Relaxed structures from a DFT study of these cases:
- MoOCl4 adsorbed on a full inhibitor layer of butanal (bound by butanal → C4H7O* + ½ H2; 5.6 per nm²) on bare TiN(100)
- the reaction [C4H7O]* + MoOCl4 → Cl* + [C4H7O]MoOCl3* at a full inhibitor layer of butanal (bound by butanal → C4H7O* + ½ H2; 5.6 per nm²) on bare TiN(100)
- MoOCl4 adsorbed on a full inhibitor layer of butanal (bound by butanal → C4H7O* + ½ H2; 5.6 per nm²), less one molecule per cell, on bare TiN(100)
- the reaction MoOCl4 → MoOCl3* + Cl* at a full inhibitor layer of butanal (bound by butanal → C4H7O* + ½ H2; 5.6 per nm²), less one molecule per cell, on bare TiN(100)

They can include metastable forms and reference structures, such as a clean host or a free molecule. Learned potentials proposed many of the starting structures, and made any amorphous part.

A slab (C36Cl4H63MoN80O10Ti80, net moment 0.9 μB), relaxed in r2SCAN+rVV10 with the first 80 atoms held:
274
Lattice="13.3585 0 0 0 13.3585 0 0 0 27.5" pbc="T T F"
N 0 0 6
N 6.679 0 6
Ti 4.676 0.668 6
Ti 11.355 0.668 6
N 2.672 1.336 6
N 9.351 1.336 6
Ti 0.668 2.004 6
Ti 7.347 2.004 6
N 5.343 2.672 6
N 12.023 2.672 6
Ti 3.34 3.34 6
Ti 10.019 3.34 6
N 1.336 4.008 6
N 8.015 4.008 6
Ti 6.011 4.676 6
Ti 12.691 4.676 6
N 4.008 5.343 6
N 10.687 5.343 6
Ti 2.004 6.011 6
Ti 8.683 6.011 6
N 0 6.679 6
N 6.679 6.679 6
Ti 4.676 7.347 6
Ti 11.355 7.347 6
N 2.672 8.015 6
N 9.351 8.015 6
Ti 0.668 8.683 6
Ti 7.347 8.683 6
N 5.343 9.351 6
N 12.023 9.351 6
Ti 3.34 10.019 6
Ti 10.019 10.019 6
N 1.336 10.687 6
N 8.015 10.687 6
Ti 6.011 11.355 6
Ti 12.691 11.355 6
N 4.008 12.023 6
N 10.687 12.023 6
Ti 2.004 12.691 6
Ti 8.683 12.691 6
Ti 0 0 8.112
Ti 6.679 0 8.112
N 4.676 0.668 8.112
N 11.355 0.668 8.112
Ti 2.672 1.336 8.112
Ti 9.351 1.336 8.112
N 0.668 2.004 8.112
N 7.347 2.004 8.112
Ti 5.343 2.672 8.112
Ti 12.023 2.672 8.112
N 3.34 3.34 8.112
N 10.019 3.34 8.112
Ti 1.336 4.008 8.112
Ti 8.015 4.008 8.112
N 6.011 4.676 8.112
N 12.691 4.676 8.112
Ti 4.008 5.343 8.112
Ti 10.687 5.343 8.112
N 2.004 6.011 8.112
N 8.683 6.011 8.112
Ti 0 6.679 8.112
Ti 6.679 6.679 8.112
N 4.676 7.347 8.112
N 11.355 7.347 8.112
Ti 2.672 8.015 8.112
Ti 9.351 8.015 8.112
N 0.668 8.683 8.112
N 7.347 8.683 8.112
Ti 5.343 9.351 8.112
Ti 12.023 9.351 8.112
N 3.34 10.019 8.112
N 10.019 10.019 8.112
Ti 1.336 10.687 8.112
Ti 8.015 10.687 8.112
N 6.011 11.355 8.112
N 12.691 11.355 8.112
Ti 4.008 12.023 8.112
Ti 10.687 12.023 8.112
N 2.004 12.691 8.112
N 8.683 12.691 8.112
Ti 4.674 0.646 10.217
Ti 11.361 0.676 10.225
N 2.674 1.336 10.223
Ti 0.657 1.97 10.206
Ti 7.353 2.026 10.216
N 5.344 2.665 10.244
N 12.021 2.677 10.233
Ti 3.362 3.357 10.195
Ti 10.012 3.353 10.226
N 1.329 4.007 10.236
Ti 6.014 4.673 10.236
Ti 12.66 4.694 10.221
Ti 2.032 6.028 10.228
Ti 8.71 6.004 10.235
N 0.002 6.68 10.244
Ti 4.67 7.344 10.23
Ti 11.343 7.357 10.239
Ti 0.652 8.68 10.232
Ti 7.353 8.708 10.236
Ti 3.367 10.017 10.231
Ti 10.025 9.997 10.227
N 1.338 10.679 10.238
Ti 6.003 11.332 10.22
Ti 12.683 11.359 10.227
N 10.682 12.02 10.24
Ti 2.004 12.679 10.216
Ti 8.677 12.671 10.222
N 6.681 13.356 10.237
N 9.352 1.335 10.255
N 8.014 4.012 10.269
N 4.015 5.345 10.262
N 10.69 5.35 10.267
N 6.689 6.683 10.273
N 2.67 8.023 10.255
N 9.345 8.013 10.275
N 5.348 9.342 10.275
N 12.023 9.352 10.268
N 8.017 10.688 10.268
N 4.009 12.02 10.257
N 13.357 13.351 10.262
Ti 6.673 0.006 12.212
Ti 2.667 1.327 12.199
Ti 12.057 2.669 12.239
N 3.31 3.315 12.248
Ti 1.347 4.007 12.212
Ti 1.324 10.694 12.217
Ti 10.692 12.039 12.224
N 4.676 0.675 12.319
N 11.342 0.673 12.33
Ti 9.341 1.337 12.321
N 0.682 2.008 12.297
N 7.323 1.98 12.29
Ti 5.323 2.671 12.306
N 10.047 3.34 12.288
N 6.035 4.672 12.331
N 12.717 4.667 12.334
N 8.677 5.991 12.289
Ti 0.022 6.672 12.253
Ti 6.675 6.665 12.307
N 4.681 7.313 12.297
N 11.365 7.349 12.323
N 0.679 8.687 12.337
N 7.324 8.696 12.293
N 3.323 10.041 12.277
N 10.027 10.038 12.309
N 6.002 11.367 12.322
N 12.695 11.37 12.333
N 2.001 12.691 12.299
N 8.686 12.711 12.32
N 2.006 6 12.355
Ti 2.683 8 12.351
Ti 13.348 0.011 12.524
Ti 8.009 3.992 12.452
Ti 3.989 5.328 12.456
Ti 9.361 8.028 12.49
Ti 5.356 9.349 12.482
Ti 10.695 5.336 12.573
Ti 12.033 9.346 12.583
Ti 8.013 10.708 12.572
Ti 4.008 12.045 12.558
O 8.171 3.613 14.346
O 4.065 4.91 14.321
O 9.067 8.032 14.308
O 4.999 9.178 14.345
O 0.036 0.235 14.369
O 10.683 5.409 14.382
O 12.001 9.425 14.396
O 7.917 10.845 14.377
O 3.841 12.134 14.385
H 0.065 6.925 14.461
H 11.959 2.4 14.595
H 7.906 0.977 14.733
C 3.75 9.059 14.74
H 3.468 2.348 14.774
C 9.062 2.739 14.763
C 4.851 3.941 14.765
H 7.73 5.791 14.773
H 3.476 6.956 14.773
C 2.988 7.925 14.803
H 1.863 12.47 14.848
C 8.905 1.385 14.858
C 4.51 2.635 14.923
H 5.863 4.242 15.042
H 3.279 9.994 15.039
H 10.901 0.586 15.115
H 10.021 3.18 15.052
C 7.986 7.856 15.057
C 0.226 1.245 15.218
C 12.847 2.365 15.24
H 1.33 5.887 15.207
C 7.297 6.701 15.185
H 1.129 8.93 15.237
H 10.688 10.777 15.21
H 6.208 11.594 15.241
H 5.369 0.703 15.308
C 0.753 6.806 15.321
C 2.833 12.221 15.28
H 11.244 7.117 15.367
C 11.527 10.116 15.444
C 10.799 6.134 15.507
C 1.658 8.01 15.509
C 7.229 11.268 15.45
H 9.593 12.84 15.49
C 9.914 0.523 15.579
H 12.981 4.44 15.595
H 7.673 8.74 15.613
C 5.369 1.714 15.736
H 6.396 2.086 15.725
H 5.291 6.224 15.815
H 1.049 1.098 15.92
C 13.027 3.512 16.174
C 6.238 6.565 16.237
H 0.087 6.685 16.177
H 1.835 3.45 16.379
H 1.853 8.083 16.58
C 2.956 11.964 16.587
C 10.394 5.716 16.708
H 6.027 7.545 16.674
C 12.013 10.01 16.686
C 7.737 11.245 16.688
H 12.156 3.577 16.839
H 9.912 4.745 16.803
H 8.742 10.849 16.823
H 6.989 4.629 16.903
H 12.825 9.315 16.883
C 0.939 3.476 17.007
H 3.929 11.694 16.99
H 0.878 12.195 16.96
C 10.031 0.9 17.058
H 3.835 1.294 17.217
C 4.864 1.655 17.181
H 10.317 1.949 17.163
C 6.684 5.59 17.331
H 10.76 11.533 17.463
C 1.791 11.951 17.517
H 10.787 0.299 17.565
H 9.077 0.762 17.571
H 4.894 2.648 17.635
H 1.013 4.363 17.634
H 5.988 12.008 17.614
H 0.963 2.604 17.665
H 11.06 7.478 17.67
O 3.902 9.136 17.705
H 5.475 0.979 17.782
C 11.499 10.816 17.831
H 7.541 5.992 17.874
C 10.606 6.522 17.943
H 1.659 10.927 17.89
C 6.977 11.64 17.906
H 5.879 5.418 18.044
Cl 3.124 6.098 18.137
H 12.326 11.405 18.246
H 2 0.567 18.417
H 9.64 6.756 18.406
H 6.372 9.618 18.398
H 7.483 12.473 18.41
H 12.49 5.638 18.573
H 10.031 9.411 18.599
C 1.958 12.877 18.721
C 6.838 10.474 18.886
C 11.486 5.804 18.969
Mo 3.391 8.274 19.034
C 10.895 9.975 18.955
Cl 1.029 8.33 19.069
H 11.06 4.835 19.242
H 11.626 9.264 19.345
H 7.814 10.159 19.259
H 2.877 12.643 19.262
H 1.129 12.755 19.42
H 6.22 10.745 19.743
H 10.572 10.612 19.781
H 11.585 6.397 19.879
Cl 5.27 7.447 20.109
Cl 3.284 9.905 20.695

A slab (C36Cl4H63MoN80O10Ti80), relaxed in r2SCAN+rVV10 with the first 80 atoms held:
274
Lattice="13.3585 0 0 0 13.3585 0 0 0 27.5" pbc="T T F"
N 0 0 6
N 6.679 0 6
Ti 4.676 0.668 6
Ti 11.355 0.668 6
N 2.672 1.336 6
N 9.351 1.336 6
Ti 0.668 2.004 6
Ti 7.347 2.004 6
N 5.343 2.672 6
N 12.023 2.672 6
Ti 3.34 3.34 6
Ti 10.019 3.34 6
N 1.336 4.008 6
N 8.015 4.008 6
Ti 6.011 4.676 6
Ti 12.691 4.676 6
N 4.008 5.343 6
N 10.687 5.343 6
Ti 2.004 6.011 6
Ti 8.683 6.011 6
N 0 6.679 6
N 6.679 6.679 6
Ti 4.676 7.347 6
Ti 11.355 7.347 6
N 2.672 8.015 6
N 9.351 8.015 6
Ti 0.668 8.683 6
Ti 7.347 8.683 6
N 5.343 9.351 6
N 12.023 9.351 6
Ti 3.34 10.019 6
Ti 10.019 10.019 6
N 1.336 10.687 6
N 8.015 10.687 6
Ti 6.011 11.355 6
Ti 12.691 11.355 6
N 4.008 12.023 6
N 10.687 12.023 6
Ti 2.004 12.691 6
Ti 8.683 12.691 6
Ti 0 0 8.112
Ti 6.679 0 8.112
N 4.676 0.668 8.112
N 11.355 0.668 8.112
Ti 2.672 1.336 8.112
Ti 9.351 1.336 8.112
N 0.668 2.004 8.112
N 7.347 2.004 8.112
Ti 5.343 2.672 8.112
Ti 12.023 2.672 8.112
N 3.34 3.34 8.112
N 10.019 3.34 8.112
Ti 1.336 4.008 8.112
Ti 8.015 4.008 8.112
N 6.011 4.676 8.112
N 12.691 4.676 8.112
Ti 4.008 5.343 8.112
Ti 10.687 5.343 8.112
N 2.004 6.011 8.112
N 8.683 6.011 8.112
Ti 0 6.679 8.112
Ti 6.679 6.679 8.112
N 4.676 7.347 8.112
N 11.355 7.347 8.112
Ti 2.672 8.015 8.112
Ti 9.351 8.015 8.112
N 0.668 8.683 8.112
N 7.347 8.683 8.112
Ti 5.343 9.351 8.112
Ti 12.023 9.351 8.112
N 3.34 10.019 8.112
N 10.019 10.019 8.112
Ti 1.336 10.687 8.112
Ti 8.015 10.687 8.112
N 6.011 11.355 8.112
N 12.691 11.355 8.112
Ti 4.008 12.023 8.112
Ti 10.687 12.023 8.112
N 2.004 12.691 8.112
N 8.683 12.691 8.112
N 6.682 0 10.236
Ti 4.672 0.639 10.217
Ti 11.379 0.682 10.233
N 2.67 1.339 10.231
Ti 0.639 1.97 10.215
Ti 7.346 2.031 10.215
N 5.341 2.666 10.246
Ti 10.029 3.34 10.227
Ti 3.364 3.36 10.204
N 1.329 4.002 10.241
Ti 6.012 4.679 10.231
Ti 12.658 4.687 10.214
Ti 2.016 6.021 10.213
Ti 8.699 6.004 10.229
Ti 4.683 7.337 10.231
Ti 11.354 7.355 10.232
Ti 0.634 8.677 10.229
Ti 7.348 8.708 10.236
Ti 3.378 10.037 10.219
Ti 10.029 9.998 10.224
N 1.341 10.676 10.24
Ti 6.008 11.335 10.218
Ti 12.687 11.368 10.232
N 10.686 12.025 10.242
Ti 1.995 12.684 10.222
Ti 8.68 12.676 10.224
N 9.355 1.335 10.261
N 12.023 2.674 10.258
N 8.017 4.011 10.263
N 4.013 5.348 10.26
N 10.685 5.349 10.26
N 0 6.678 10.263
N 6.691 6.684 10.27
N 2.67 8.027 10.253
N 9.348 8.013 10.27
N 5.347 9.343 10.266
N 12.023 9.354 10.269
N 8.02 10.69 10.266
N 4.008 12.023 10.262
N 0.001 13.351 10.261
Ti 6.674 0.009 12.21
Ti 2.666 1.323 12.207
Ti 1.342 4.018 12.221
N 12.705 4.673 12.247
Ti 1.335 10.683 12.22
Ti 10.692 12.039 12.222
N 4.673 0.679 12.328
Ti 9.338 1.34 12.324
N 0.693 1.991 12.298
N 7.321 1.985 12.278
Ti 5.316 2.678 12.315
N 3.305 3.317 12.259
N 10.04 3.333 12.278
N 6.027 4.675 12.33
N 2.02 6.01 12.278
N 8.672 5.989 12.27
Ti 6.679 6.665 12.325
N 4.673 7.319 12.33
N 11.364 7.355 12.307
Ti 2.676 8.01 12.263
N 0.677 8.688 12.345
N 7.336 8.701 12.275
N 3.326 10.02 12.295
N 10.025 10.037 12.302
N 6.01 11.376 12.3
N 12.696 11.362 12.319
N 2.008 12.686 12.309
N 8.686 12.71 12.323
N 11.352 0.664 12.353
Ti 12.055 2.672 12.405
Ti 8.006 4.001 12.44
Ti 0.006 6.665 12.353
Ti 3.992 5.346 12.459
Ti 10.688 5.334 12.541
Ti 9.37 8.03 12.465
Ti 5.346 9.349 12.491
Ti 12.033 9.349 12.588
Ti 8.015 10.711 12.559
Ti 4.008 12.033 12.568
Ti 0.02 13.346 12.647
O 8.173 3.636 14.316
O 3.916 4.956 14.316
O 10.697 5.437 14.327
O 9.056 7.947 14.295
O 5.171 9.306 14.318
O 11.933 9.405 14.393
O 7.961 10.795 14.373
O 3.908 12.095 14.385
O 0.056 13.267 14.437
H 3.092 7.578 14.624
H 7.691 1.038 14.716
Cl 12.337 2.891 14.747
H 6.114 3.456 14.714
C 8.989 2.699 14.767
C 4.017 3.748 14.825
Cl 0.401 6.201 14.774
C 8.716 1.369 14.872
C 5.147 2.989 14.89
H 7.84 5.639 14.906
C 7.876 7.748 14.873
H 5.623 0.898 15.14
H 9.977 3.051 15.064
C 7.291 6.552 15.111
H 3.078 3.347 15.222
H 7.371 8.655 15.19
H 9.604 12.808 15.185
C 3.168 8.444 15.294
C 4.237 9.258 15.253
H 2.092 12.018 15.349
H 11.079 7.123 15.426
H 10.663 10.648 15.421
H 5.227 6.074 15.455
C 10.864 6.06 15.509
C 11.42 9.867 15.537
H 6.553 11.711 15.547
C 3.166 12.14 15.497
C 9.626 0.451 15.635
H 10.654 0.817 15.578
C 7.432 11.062 15.569
C 5.113 1.71 15.677
C 13.025 12.987 15.694
H 4.076 1.375 15.774
H 12.466 12.057 15.786
C 6.082 6.472 15.998
H 1.204 8.346 16.109
H 4.384 9.975 16.059
H 5.797 7.481 16.305
C 2.227 8.501 16.456
H 0.464 1.337 16.622
H 9.781 4.593 16.62
H 8.772 9.884 16.646
C 13.258 0.417 16.749
Mo 12.548 5.131 16.735
C 10.322 5.532 16.691
C 11.793 9.408 16.736
C 7.915 10.551 16.707
C 3.694 12.309 16.712
H 12.526 8.607 16.769
H 4.772 12.426 16.786
H 2.264 9.506 16.889
H 6.766 2.218 16.996
Cl 1.279 3.923 16.961
H 6.746 4.637 16.955
C 9.192 0.354 17.099
C 5.729 1.88 17.064
H 2.543 6.448 17.102
H 8.139 0.081 17.178
C 6.317 5.602 17.233
H 8.871 6.865 17.426
C 2.572 7.457 17.52
H 5.721 0.941 17.623
H 9.34 1.316 17.596
H 5.17 2.622 17.636
H 9.773 12.957 17.63
H 5.373 5.411 17.749
O 12.816 6.442 17.707
H 10.514 7.361 17.749
H 1.861 12.106 17.742
C 9.851 6.495 17.756
H 6.998 6.077 17.941
H 3.578 7.634 17.911
H 10.833 10.915 17.897
C 11.315 9.943 18.044
H 6.517 11.527 17.978
C 2.903 12.344 17.971
C 12.616 0.176 18.075
H 11.744 0.837 18.113
H 5.975 9.08 18.074
C 7.32 10.787 18.052
H 12.229 12.514 18.123
Cl 11.745 3.416 18.161
H 2.898 0.008 18.371
H 1.864 7.491 18.35
H 10.542 9.288 18.47
H 7.575 8.74 18.733
C 6.787 9.495 18.676
H 3.458 10.365 18.696
H 13.285 10.641 18.651
H 8.078 11.218 18.718
C 12.465 10.038 19.048
C 3.449 11.401 19.043
H 0.6 1.464 19.178
H 9.11 5.042 19.187
C 9.732 5.939 19.166
C 0.111 0.497 19.3
H 12.859 9.042 19.26
H 4.473 11.669 19.314
H 0.873 13.098 19.481
H 10.707 5.67 19.571
H 6.409 9.668 19.685
H 9.277 6.681 19.827
H 2.843 11.448 19.949
H 12.138 10.486 19.988
H 12.84 0.554 20.189

A slab (C36Cl4H63MoN80O10Ti80), relaxed in r2SCAN+rVV10 with the first 80 atoms held:
274
Lattice="13.3585 0 0 0 13.3585 0 0 0 27.5" pbc="T T F"
N 0 0 6
N 6.679 0 6
Ti 4.676 0.668 6
Ti 11.355 0.668 6
N 2.672 1.336 6
N 9.351 1.336 6
Ti 0.668 2.004 6
Ti 7.347 2.004 6
N 5.343 2.672 6
N 12.023 2.672 6
Ti 3.34 3.34 6
Ti 10.019 3.34 6
N 1.336 4.008 6
N 8.015 4.008 6
Ti 6.011 4.676 6
Ti 12.691 4.676 6
N 4.008 5.343 6
N 10.687 5.343 6
Ti 2.004 6.011 6
Ti 8.683 6.011 6
N 0 6.679 6
N 6.679 6.679 6
Ti 4.676 7.347 6
Ti 11.355 7.347 6
N 2.672 8.015 6
N 9.351 8.015 6
Ti 0.668 8.683 6
Ti 7.347 8.683 6
N 5.343 9.351 6
N 12.023 9.351 6
Ti 3.34 10.019 6
Ti 10.019 10.019 6
N 1.336 10.687 6
N 8.015 10.687 6
Ti 6.011 11.355 6
Ti 12.691 11.355 6
N 4.008 12.023 6
N 10.687 12.023 6
Ti 2.004 12.691 6
Ti 8.683 12.691 6
Ti 0 0 8.112
Ti 6.679 0 8.112
N 4.676 0.668 8.112
N 11.355 0.668 8.112
Ti 2.672 1.336 8.112
Ti 9.351 1.336 8.112
N 0.668 2.004 8.112
N 7.347 2.004 8.112
Ti 5.343 2.672 8.112
Ti 12.023 2.672 8.112
N 3.34 3.34 8.112
N 10.019 3.34 8.112
Ti 1.336 4.008 8.112
Ti 8.015 4.008 8.112
N 6.011 4.676 8.112
N 12.691 4.676 8.112
Ti 4.008 5.343 8.112
Ti 10.687 5.343 8.112
N 2.004 6.011 8.112
N 8.683 6.011 8.112
Ti 0 6.679 8.112
Ti 6.679 6.679 8.112
N 4.676 7.347 8.112
N 11.355 7.347 8.112
Ti 2.672 8.015 8.112
Ti 9.351 8.015 8.112
N 0.668 8.683 8.112
N 7.347 8.683 8.112
Ti 5.343 9.351 8.112
Ti 12.023 9.351 8.112
N 3.34 10.019 8.112
N 10.019 10.019 8.112
Ti 1.336 10.687 8.112
Ti 8.015 10.687 8.112
N 6.011 11.355 8.112
N 12.691 11.355 8.112
Ti 4.008 12.023 8.112
Ti 10.687 12.023 8.112
N 2.004 12.691 8.112
N 8.683 12.691 8.112
N 6.682 0 10.236
Ti 4.672 0.64 10.217
Ti 11.378 0.681 10.233
N 2.67 1.339 10.23
Ti 0.639 1.97 10.214
Ti 7.346 2.032 10.215
N 5.341 2.666 10.246
Ti 10.028 3.34 10.228
Ti 3.364 3.36 10.204
N 1.329 4.003 10.241
Ti 6.012 4.678 10.231
Ti 12.657 4.687 10.213
Ti 2.016 6.021 10.212
Ti 8.7 6.004 10.228
Ti 4.682 7.337 10.231
Ti 11.354 7.355 10.232
Ti 0.635 8.677 10.229
Ti 7.349 8.708 10.236
Ti 3.378 10.036 10.219
Ti 10.029 9.997 10.224
N 1.341 10.676 10.24
Ti 6.007 11.335 10.218
Ti 12.688 11.367 10.232
N 10.686 12.024 10.242
Ti 1.995 12.684 10.221
Ti 8.68 12.676 10.224
N 9.355 1.334 10.261
N 12.023 2.674 10.258
N 8.017 4.011 10.264
N 4.013 5.348 10.26
N 10.685 5.349 10.26
N 0 6.678 10.263
N 6.691 6.684 10.27
N 2.669 8.027 10.253
N 9.348 8.013 10.27
N 5.347 9.343 10.266
N 12.023 9.354 10.27
N 8.02 10.69 10.266
N 4.008 12.023 10.262
N 0.001 13.351 10.261
Ti 6.674 0.009 12.21
Ti 2.666 1.323 12.206
Ti 1.341 4.018 12.22
N 12.704 4.673 12.247
Ti 1.335 10.683 12.22
Ti 10.692 12.039 12.222
N 4.673 0.679 12.327
Ti 9.338 1.339 12.323
N 0.692 1.991 12.298
N 7.321 1.986 12.276
Ti 5.316 2.679 12.314
N 3.304 3.317 12.256
N 10.041 3.333 12.277
N 6.027 4.675 12.331
N 2.019 6.011 12.278
N 8.672 5.989 12.272
Ti 6.68 6.665 12.321
N 4.673 7.319 12.329
N 11.364 7.355 12.308
Ti 2.675 8.01 12.264
N 0.677 8.687 12.345
N 7.335 8.701 12.274
N 3.326 10.02 12.294
N 10.025 10.037 12.304
N 6.01 11.376 12.299
N 12.696 11.362 12.32
N 2.008 12.686 12.308
N 8.686 12.71 12.323
N 11.352 0.663 12.352
Ti 12.054 2.672 12.401
Ti 8.007 4.001 12.441
Ti 0.006 6.664 12.354
Ti 3.99 5.347 12.457
Ti 10.688 5.335 12.544
Ti 9.371 8.03 12.469
Ti 5.345 9.349 12.489
Ti 12.034 9.349 12.59
Ti 8.014 10.711 12.558
Ti 4.007 12.034 12.567
Ti 0.02 13.346 12.644
O 8.175 3.63 14.316
O 3.91 4.954 14.313
O 10.699 5.43 14.329
O 9.054 7.944 14.296
O 5.167 9.306 14.318
O 11.932 9.401 14.397
O 7.955 10.791 14.371
O 3.909 12.099 14.384
O 0.054 13.266 14.434
H 3.091 7.575 14.625
H 7.677 1.037 14.721
Cl 12.339 2.886 14.748
H 6.116 3.473 14.736
C 8.988 2.687 14.759
C 4.015 3.742 14.814
Cl 0.404 6.19 14.774
C 8.705 1.36 14.871
C 5.151 2.997 14.899
C 7.869 7.737 14.865
H 9.981 3.031 15.047
H 7.89 5.631 14.952
C 7.317 6.534 15.137
H 7.337 8.641 15.144
H 5.632 0.906 15.155
H 3.073 3.328 15.19
C 4.228 9.262 15.248
H 9.592 12.796 15.177
C 3.16 8.446 15.289
H 2.093 12.026 15.346
H 10.625 10.617 15.409
H 5.276 5.967 15.451
C 10.867 6.032 15.521
H 11.076 7.099 15.457
C 11.389 9.845 15.534
H 6.554 11.715 15.547
C 3.166 12.148 15.495
C 9.611 0.437 15.632
H 10.64 0.803 15.586
C 7.423 11.053 15.567
C 5.117 1.718 15.686
C 13.015 12.962 15.683
H 4.081 1.38 15.779
H 12.463 12.025 15.755
C 6.092 6.436 15.997
H 4.368 9.986 16.049
H 1.19 8.356 16.093
H 5.745 7.442 16.245
C 2.211 8.51 16.446
H 0.428 1.305 16.645
H 9.801 4.538 16.61
H 8.738 9.841 16.635
Mo 12.563 5.091 16.728
C 10.335 5.48 16.697
C 11.742 9.382 16.738
C 7.892 10.521 16.702
C 3.691 12.318 16.711
C 13.231 0.378 16.752
H 12.485 8.591 16.784
H 4.77 12.437 16.788
Cl 1.304 3.899 16.944
H 2.248 9.517 16.874
H 6.763 2.236 17.009
C 9.164 0.332 17.092
C 5.727 1.895 17.075
H 6.823 4.688 17.065
H 2.519 6.46 17.104
H 8.107 0.067 17.16
C 6.331 5.64 17.281
H 8.897 6.824 17.436
C 2.548 7.471 17.517
H 5.719 0.959 17.638
H 9.315 1.289 17.598
H 5.163 2.639 17.64
H 9.733 12.926 17.622
O 12.824 6.397 17.707
H 1.858 12.104 17.737
H 5.381 5.421 17.773
C 9.857 6.417 17.781
H 10.542 7.264 17.831
H 3.553 7.647 17.911
H 10.752 10.876 17.892
H 6.959 6.186 17.986
H 5.951 9.045 18.049
C 11.215 9.895 18.038
C 7.296 10.752 18.046
H 6.496 11.496 17.976
C 2.898 12.348 17.968
C 12.581 0.106 18.069
H 11.706 0.762 18.116
Cl 11.779 3.363 18.148
H 12.199 12.441 18.091
H 1.836 7.512 18.343
H 2.886 0.011 18.37
H 10.414 9.243 18.412
H 7.545 8.702 18.722
C 6.756 9.457 18.66
H 3.463 10.37 18.689
H 8.055 11.174 18.716
H 13.16 10.558 18.754
C 3.447 11.405 19.039
H 9.039 4.927 19.128
C 12.318 9.952 19.095
H 0.549 1.376 19.213
C 9.68 5.811 19.164
C 0.067 0.401 19.306
H 12.694 8.947 19.297
H 4.469 11.679 19.314
H 0.834 13.005 19.472
H 10.634 5.506 19.591
H 6.37 9.627 19.667
H 9.216 6.536 19.837
H 2.839 11.446 19.944
H 11.951 10.375 20.031
H 12.791 0.43 20.194
